Relaxed point defects in AuPtSiGa (Pmn21)

Each is one defect in a periodic cell, named by the atoms that it adds and removes. Nearby atoms may have rearranged, and its site needn't be the most stable one. Unless it was free, the lattice is the bulk crystal's, which may come from another functional.

One interstitial H atom (Au8Ga8HPt8Si8), relaxed in r2SCAN with the lattice free:
33
Lattice="-0.3654 6.3037 -5.9593 6.8317 5.9126 0.0139 -12.9286 -24.4642 -0.0616" pbc="T T T"
Si -8.188 -11.504 -5.557
Si -4.969 -5.463 -5.518
Si -1.756 0.779 -5.511
Si 1.496 6.791 -5.476
Au -10.156 -13.583 -4.862
Au -6.863 -7.534 -4.803
Au 3.032 4.562 -4.807
Au 6.346 10.684 -4.801
Pt -3.103 -4.803 -4.173
Pt -6.344 -10.946 -4.149
Pt 0.126 1.245 -4.127
Pt 3.343 7.43 -4.094
Ga -8.38 -14.844 -3.347
Ga -5.107 -8.766 -3.321
Ga -1.962 -2.605 -3.323
Ga 1.251 3.451 -3.302
Si -9.781 -18.892 -2.572
Si -3.363 -6.645 -2.553
Si -6.559 -12.797 -2.516
Si -0.096 -0.589 -2.502
Au -7.778 -16.881 -1.93
Au -4.6 -10.802 -1.897
Au -1.359 -4.643 -1.904
Au 1.95 1.408 -1.899
Pt -4.78 -13.604 -1.152
Pt -1.647 -7.416 -1.104
Pt 1.638 -1.371 -1.11
Pt 4.861 4.783 -1.097
Ga -5.869 -15.863 -0.449
Ga -2.842 -9.658 -0.43
Ga 0.444 -3.55 -0.374
Ga 3.697 2.578 -0.374
H -7.65 -14.45 -0.123
